Relaxed structures from a DFT study of the aqueous cleavage of the Si-O bond of Si(CH3)2-O in the ring Si(CH3)2O(SiH2O)2 (a cluster model of a low-k organosilicate) by water (helped by H3PO4); 3 further explicit waters

They can include metastable forms and fragments. Learned potentials proposed many of the starting structures.

The reactants' complex (2 C, 21 H, 11 O, 1 P and 3 Si atoms, singlet), relaxed in B3LYP-D4 in a continuum of water:
38
pbc="F F F"
C -3.003 -0.302 2.701
Si -1.817 -0.05 1.308
C -2.114 -1.143 -0.147
O -0.256 -0.309 1.875
Si 0.887 0.742 2.448
O 0.425 2.261 2.007
Si -0.876 2.836 1.167
O -1.842 1.547 0.848
O 0.969 -2.51 0.72
O 1.359 -1.602 -1.719
P 1.937 -0.138 -1.802
O 3.257 -0.077 -0.965
O 0.949 0.82 -1.045
O 2.163 0.23 -3.225
O -1.141 1.478 -2.421
O 3.628 -1.873 0.836
O 0.052 0.922 -4.795
H -2.768 0.372 3.541
H -4.036 -0.097 2.373
H -2.958 -1.34 3.067
H -3.094 -0.913 -0.595
H -1.336 -1.004 -0.912
H -2.119 -2.201 0.16
H 2.193 0.411 1.861
H 0.924 0.67 3.923
H -0.425 3.461 -0.088
H -1.597 3.805 2.017
H 0.454 -1.83 1.21
H 0.511 -3.355 0.851
H 1.159 -1.963 -0.799
H 3.401 -0.773 -0.226
H 0.098 1.054 -1.559
H -0.831 1.311 -3.349
H -1.886 0.873 -2.282
H 2.712 -2.221 0.951
H 3.858 -1.471 1.689
H 0.877 0.681 -4.303
H 0.287 1.7 -5.323

The products' complex (2 C, 21 H, 11 O, 1 P and 3 Si atoms, singlet), relaxed in B3LYP-D4 in a continuum of water:
38
pbc="F F F"
C -1.708 -2.642 0.646
Si -0.185 -1.813 1.283
C 0.624 -2.625 2.732
O -0.542 -0.239 1.719
Si -1.791 0.814 1.879
O -2.361 1.267 0.415
Si -3.074 0.974 -1.029
O -1.952 0.994 -2.233
O 3.385 -0.849 0.504
O 1.378 2.14 -0.673
P 1.729 1.166 -1.854
O 0.602 0.044 -1.888
O 3.097 0.589 -1.781
O 1.504 1.992 -3.153
O 0.893 -1.717 0.016
O -0.767 3.129 -3.452
O 1.944 1.218 1.675
H -2.054 -2.176 -0.291
H -1.506 -3.706 0.442
H -2.525 -2.583 1.383
H 1.523 -2.065 3.038
H 0.924 -3.656 2.487
H -0.067 -2.659 3.59
H -2.881 0.171 2.642
H -1.266 2.015 2.553
H -4.018 2.063 -1.342
H -3.75 -0.341 -0.965
H 4.192 -1.37 0.628
H 3.472 -0.373 -0.359
H 1.605 1.798 0.266
H 0.683 -0.664 -1.164
H -0.844 3.927 -2.905
H 1.846 -1.538 0.24
H -1.086 0.536 -2.106
H 0.604 2.482 -3.264
H -1.342 2.454 -3.016
H 2.591 0.51 1.453
H 1.122 0.732 1.884
